Relaxed surfaces of BaIrAs3 (I4mm)

Miller indices refer to the conventional cell with roughly a = 4.6 Å, c = 10.5 Å. A slab's termination, or an adsorbate's site, needn't be the most stable one. Unless it was free, the lattice is the bulk crystal's, which may come from another functional.

A (103) slab (18 As, 6 Ba and 6 Ir atoms), relaxed in r2SCAN with the first 10 atoms held:
30
Lattice="4.7191 0 0 -2.3595 8.5536 0 0 0 30.3706" pbc="T T F"
As 0 2.126 13.198
Ir 2.36 8.233 13.795
Ba 0 5.437 13.877
As 2.36 2.892 14.329
As 2.36 0.173 14.523
As 2.36 6.774 15.848
Ir 2.36 4.327 16.444
Ba 0 1.532 16.526
As 0 7.541 16.978
As 0 4.821 17.172
As 2.36 1.288 7.868
Ba 2.36 4.477 8.432
Ir 0 7.532 8.709
As 0 2.075 9.047
As 2.36 7.959 9.1
As 0 5.953 10.538
Ir 0 3.527 11.122
Ba 2.36 0.757 11.235
As 2.36 6.82 11.665
As 2.36 4.057 11.799
As 2.36 2.878 18.521
Ir 2.36 0.448 19.083
Ba 2.36 6.236 19.153
As 0 3.668 19.716
As 0 0.875 19.859
As 0 7.625 21.182
Ir 0 5.225 21.49
Ba 2.36 2.359 21.93
As 2.36 8.227 22.16
As 2.36 5.6 22.334
